Relaxed structures: R-3m RbTmS2(10-14) on P63mc AlN(11-20)

3 cells of RbTmS2(10-14) on 4 of AlN(11-20), with [12-3-1] along [0001]; the film is strained by +2.1% and −1.4% in the plane and −0.1% along its normal. The learned potential PET-MAD placed the film on the substrate, for up to three pairs of terminations. DFT then relaxed up to 6 Å on each side of the interface, with the rest of the substrate held and the rest of the film rigid, and the same atoms of each slab alone.

The interface (96 Al, 96 N, 21 Rb, 42 S and 21 Tm atoms), relaxed in r2SCAN+rVV10:
276
Lattice="-9.9436 0 0 -4.9718 -10.7442 0 0 0 51.2" pbc="T T F"
N -11.808 -9.848 6.812
N -6.836 -9.848 6.812
N -9.321 -6.266 6.813
N -4.349 -6.266 6.813
N -11.808 -4.476 6.812
N -6.837 -4.476 6.812
N -9.321 -0.894 6.813
N -4.349 -0.894 6.813
Al -10.046 -10.01 6.983
Al -5.074 -10.01 6.983
Al -12.53 -6.104 6.98
Al -7.559 -6.104 6.98
Al -10.046 -4.638 6.983
Al -5.074 -4.638 6.983
Al -7.559 -0.732 6.98
Al -2.587 -0.732 6.98
N -9.352 -8.954 8.333
N -4.381 -8.954 8.333
Al -12.428 -8.94 8.295
Al -7.456 -8.94 8.295
N -11.838 -7.162 8.331
Al -9.943 -7.176 8.294
N -6.867 -7.162 8.331
Al -4.971 -7.176 8.294
N -9.352 -3.582 8.333
Al -7.456 -3.568 8.295
N -4.381 -3.582 8.333
Al -2.484 -3.568 8.295
Al -9.943 -1.804 8.294
N -6.867 -1.79 8.331
Al -4.971 -1.804 8.294
N -1.895 -1.79 8.331
Al -9.953 -9.853 9.907
Al -4.981 -9.853 9.907
N -11.853 -9.839 9.888
N -6.881 -9.839 9.888
Al -12.438 -6.262 9.906
N -9.366 -6.277 9.888
Al -7.466 -6.262 9.906
N -4.394 -6.277 9.888
N -11.853 -4.467 9.888
Al -9.953 -4.481 9.907
N -6.881 -4.467 9.888
Al -4.981 -4.481 9.907
N -9.366 -0.905 9.888
Al -7.466 -0.89 9.906
N -4.394 -0.905 9.888
Al -2.494 -0.89 9.906
Al -12.438 -8.95 11.443
N -9.361 -8.954 11.441
Al -7.466 -8.95 11.443
N -4.389 -8.954 11.441
N -11.848 -7.162 11.44
Al -9.952 -7.165 11.442
N -6.876 -7.162 11.44
Al -4.98 -7.165 11.442
N -9.361 -3.582 11.441
Al -7.466 -3.578 11.443
N -4.389 -3.582 11.441
Al -2.494 -3.578 11.443
Al -9.952 -1.794 11.442
N -6.876 -1.79 11.44
Al -4.98 -1.794 11.442
N -1.904 -1.79 11.44
N -11.849 -9.849 12.989
Al -9.952 -9.849 12.989
N -6.878 -9.849 12.989
Al -4.98 -9.849 12.989
Al -12.438 -6.267 12.989
N -9.364 -6.267 12.989
Al -7.466 -6.267 12.989
N -4.392 -6.267 12.989
N -11.849 -4.477 12.989
Al -9.952 -4.477 12.989
N -6.878 -4.477 12.989
Al -4.98 -4.477 12.989
N -9.364 -0.895 12.989
Al -7.466 -0.895 12.989
N -4.392 -0.895 12.989
Al -2.494 -0.895 12.989
Al -12.438 -8.954 14.54
N -9.364 -8.954 14.54
Al -7.466 -8.954 14.54
N -4.392 -8.954 14.54
N -11.849 -7.163 14.54
Al -9.952 -7.163 14.54
N -6.878 -7.163 14.54
Al -4.98 -7.163 14.54
N -9.364 -3.581 14.54
Al -7.466 -3.581 14.54
N -4.392 -3.581 14.54
Al -2.494 -3.581 14.54
Al -9.952 -1.791 14.54
N -6.878 -1.791 14.54
Al -4.98 -1.791 14.54
N -1.906 -1.791 14.54
N -11.849 -9.849 16.091
Al -9.952 -9.849 16.091
N -6.878 -9.849 16.091
Al -4.98 -9.849 16.091
Al -12.438 -6.267 16.091
N -9.364 -6.267 16.091
Al -7.466 -6.267 16.091
N -4.392 -6.267 16.091
N -11.849 -4.477 16.091
Al -9.952 -4.477 16.091
N -6.878 -4.477 16.091
Al -4.98 -4.477 16.091
N -9.364 -0.895 16.091
Al -7.466 -0.895 16.091
N -4.392 -0.895 16.091
Al -2.494 -0.895 16.091
Al -12.438 -8.954 17.641
N -9.364 -8.954 17.641
Al -7.466 -8.954 17.641
N -4.392 -8.954 17.641
N -11.849 -7.163 17.641
Al -9.952 -7.163 17.641
N -6.878 -7.163 17.641
Al -4.98 -7.163 17.641
N -9.364 -3.581 17.641
Al -7.466 -3.581 17.641
N -4.392 -3.581 17.641
Al -2.494 -3.581 17.641
Al -9.952 -1.791 17.641
N -6.878 -1.791 17.641
Al -4.98 -1.791 17.641
N -1.906 -1.791 17.641
Al -9.945 -9.851 19.214
N -6.877 -9.852 19.205
Al -4.98 -9.856 19.212
N -11.851 -9.835 19.222
Al -12.427 -6.272 19.194
N -9.367 -6.274 19.187
Al -7.47 -6.278 19.182
N -4.376 -6.263 19.168
N -11.854 -4.477 19.185
Al -9.961 -4.479 19.173
N -6.876 -4.485 19.161
Al -4.982 -4.472 19.175
N -9.375 -0.902 19.225
Al -7.474 -0.882 19.207
N -4.4 -0.896 19.211
Al -2.498 -0.893 19.213
Al -9.937 -7.205 20.725
N -6.851 -7.193 20.696
Al -4.961 -7.185 20.673
N -9.382 -3.571 20.697
Al -7.488 -3.555 20.655
N -4.414 -3.549 20.698
Al -2.526 -3.547 20.696
Al -12.429 -8.957 20.799
N -9.351 -8.99 20.79
Al -7.443 -8.985 20.784
N -4.39 -8.991 20.794
N -11.834 -7.167 20.755
Al -9.972 -1.78 20.808
Al -5.003 -1.758 20.789
N -1.933 -1.764 20.797
N -6.917 -1.744 20.787
N -9.318 -6.29 22.222
Al -7.445 -6.288 22.248
N -4.328 -6.218 22.19
Al -9.979 -4.534 22.217
N -6.888 -4.511 22.16
Al -5.026 -4.461 22.239
N -11.875 -4.441 22.242
Al -12.381 -6.215 22.299
N -6.858 -9.882 22.38
Al -4.946 -9.881 22.433
N -11.831 -9.777 22.442
Al -9.93 -9.827 22.414
N -4.427 -0.88 22.4
Al -2.522 -0.908 22.413
Al -7.51 -0.845 22.411
N -9.426 -0.949 22.475
Al -5.046 -7.306 23.435
Al -7.658 -3.448 23.417
Al -2.762 -3.537 23.621
N -6.781 -7.186 23.708
N -9.371 -3.752 23.706
N -4.533 -3.569 23.737
Al -12.388 -8.592 23.847
Al -9.791 -7.12 23.803
N -6.982 -1.854 23.848
Al -5.169 -1.874 23.847
N -9.316 -8.916 23.941
Al -7.424 -8.895 23.872
N -4.237 -8.838 23.855
N -11.656 -6.885 23.907
Al -10.104 -2.122 23.939
N -2.014 -1.911 23.956
S -8.81 -6.506 25.936
S -6.861 -9.866 25.964
Rb -8.269 -0.207 26.068
Tm -9.413 -9.156 26.219
Tm -11.228 -5.734 26.155
Tm -2.45 -1.766 26.237
S -5.044 -1.007 26.238
Rb -6.702 -3.836 26.297
S -9.992 -2.633 26.344
S -11.965 -8.282 26.546
Rb -5.215 -7.222 26.452
S -3.438 -4.362 26.473
S -10.981 -5.637 28.911
S -9.311 -9.178 28.972
S -2.664 -1.93 29.03
Rb -5.937 -9.938 29.13
Rb -7.742 -6.345 29.126
Tm -11.823 -8.167 29.239
Tm -3.46 -4.5 29.2
Tm -5.153 -0.976 29.222
Rb -9.334 -2.803 29.31
S -12.653 -10.733 29.437
S -6.02 -3.534 29.423
S -4.388 -7.073 29.468
S -11.733 -8.083 31.913
S -3.447 -4.502 31.913
S -5.104 -0.921 31.913
Tm -12.628 -10.697 32.149
Tm -4.342 -7.116 32.149
Tm -5.999 -3.534 32.149
Rb -8.485 -8.91 32.151
Rb -10.142 -5.329 32.151
Rb -1.856 -1.748 32.151
S -5.238 -9.735 32.388
S -6.895 -6.153 32.388
S -8.552 -2.572 32.388
S -12.568 -10.593 34.863
S -4.282 -7.012 34.863
S -5.939 -3.43 34.863
Tm -5.177 -9.625 35.098
Rb -10.977 -7.839 35.1
Tm -6.834 -6.044 35.098
Rb -2.691 -4.257 35.1
Tm -8.491 -2.463 35.098
Rb -4.348 -0.676 35.1
S -7.73 -8.663 35.337
S -9.387 -5.082 35.337
S -1.101 -1.5 35.337
S -5.117 -9.521 37.812
S -6.774 -5.94 37.812
S -8.431 -2.358 37.812
Rb -11.812 -10.348 38.05
Tm -7.669 -8.554 38.047
Rb -3.526 -6.767 38.05
Tm -9.326 -4.972 38.047
Rb -5.183 -3.186 38.05
Tm -1.04 -1.391 38.047
S -10.222 -7.591 38.286
S -1.936 -4.01 38.286
S -3.593 -0.429 38.286
S -7.639 -8.566 40.853
S -9.296 -4.985 40.853
S -1.01 -1.403 40.853
Rb -4.441 -9.357 41.07
Tm -10.168 -7.544 41.063
Rb -6.098 -5.776 41.07
Tm -1.882 -3.963 41.063
Rb -7.755 -2.195 41.07
Tm -3.539 -0.382 41.063
S -11.101 -10.13 41.164
S -12.758 -6.549 41.164
S -4.471 -2.967 41.164
Tm -11.199 -10.168 43.809
S -10.27 -7.586 43.832
Tm -12.856 -6.587 43.809
S -1.984 -4.005 43.832
Tm -4.57 -3.006 43.809
S -3.641 -0.423 43.832
S -13.625 -9.103 44.244
S -5.338 -5.522 44.244
S -6.996 -1.941 44.244
Rb -7.001 -8.351 44.291
Rb -8.658 -4.77 44.291
Rb -10.315 -1.189 44.291

The strained slab of R-3m RbTmS2(10-14) alone (21 Rb, 42 S and 21 Tm atoms), relaxed in r2SCAN+rVV10:
84
Lattice="-9.9436 0 0 -4.9718 -10.7442 0 0 0 32" pbc="T T F"
Rb -5.142 -7.354 6.884
Rb -6.798 -3.773 6.868
Rb -8.456 -0.191 6.884
S -6.862 -10.202 6.958
S -8.519 -6.62 6.958
S -10.176 -3.039 6.957
Tm -9.25 -9.123 7.411
S -11.8 -8.108 7.378
Tm -10.908 -5.542 7.41
S -3.513 -4.527 7.377
Tm -2.621 -1.96 7.41
S -5.17 -0.945 7.377
S -9.346 -9.159 9.992
S -11.003 -5.577 9.992
S -2.717 -1.996 9.992
Rb -6.025 -9.918 10.095
Tm -11.9 -8.148 10.104
Rb -7.683 -6.335 10.095
Tm -3.614 -4.567 10.104
Rb -9.337 -2.756 10.093
Tm -5.27 -0.986 10.104
S -12.738 -10.694 10.313
S -4.451 -7.113 10.313
S -6.108 -3.531 10.313
S -11.823 -8.092 12.827
S -3.537 -4.511 12.827
S -5.194 -0.929 12.827
Tm -12.718 -10.706 13.062
Rb -8.575 -8.919 13.065
Tm -4.432 -7.124 13.062
Rb -10.232 -5.337 13.065
Tm -6.089 -3.543 13.062
Rb -1.946 -1.756 13.065
S -5.327 -9.743 13.301
S -6.985 -6.162 13.301
S -8.642 -2.58 13.301
S -12.658 -10.602 15.776
S -4.371 -7.02 15.776
S -6.029 -3.439 15.776
Tm -5.266 -9.634 16.012
Rb -11.067 -7.847 16.014
Tm -6.924 -6.053 16.012
Rb -2.781 -4.266 16.014
Tm -8.581 -2.471 16.012
Rb -4.438 -0.684 16.014
S -7.819 -8.671 16.251
S -9.477 -5.09 16.251
S -1.19 -1.509 16.251
S -5.206 -9.53 18.725
S -6.864 -5.948 18.725
S -8.521 -2.367 18.725
Rb -11.902 -10.357 18.963
Tm -7.759 -8.562 18.961
Rb -3.615 -6.775 18.963
Tm -9.416 -4.981 18.961
Rb -5.273 -3.194 18.963
Tm -1.13 -1.399 18.961
S -10.312 -7.6 19.2
S -2.025 -4.018 19.2
S -3.683 -0.437 19.2
S -7.729 -8.575 21.767
S -9.386 -4.993 21.767
S -1.1 -1.412 21.767
Rb -4.53 -9.366 21.983
Tm -10.258 -7.553 21.977
Rb -6.188 -5.785 21.983
Tm -1.971 -3.971 21.977
Rb -7.845 -2.203 21.983
Tm -3.629 -0.39 21.977
S -11.19 -10.139 22.078
S -12.848 -6.557 22.078
S -4.561 -2.976 22.078
Tm -11.289 -10.177 24.722
S -10.36 -7.595 24.746
Tm -12.946 -6.595 24.722
S -2.073 -4.013 24.746
Tm -4.66 -3.014 24.722
S -3.73 -0.432 24.746
S -13.714 -9.112 25.158
Rb -7.09 -8.36 25.205
S -5.428 -5.53 25.158
Rb -8.748 -4.779 25.205
S -7.085 -1.949 25.158
Rb -10.405 -1.197 25.205
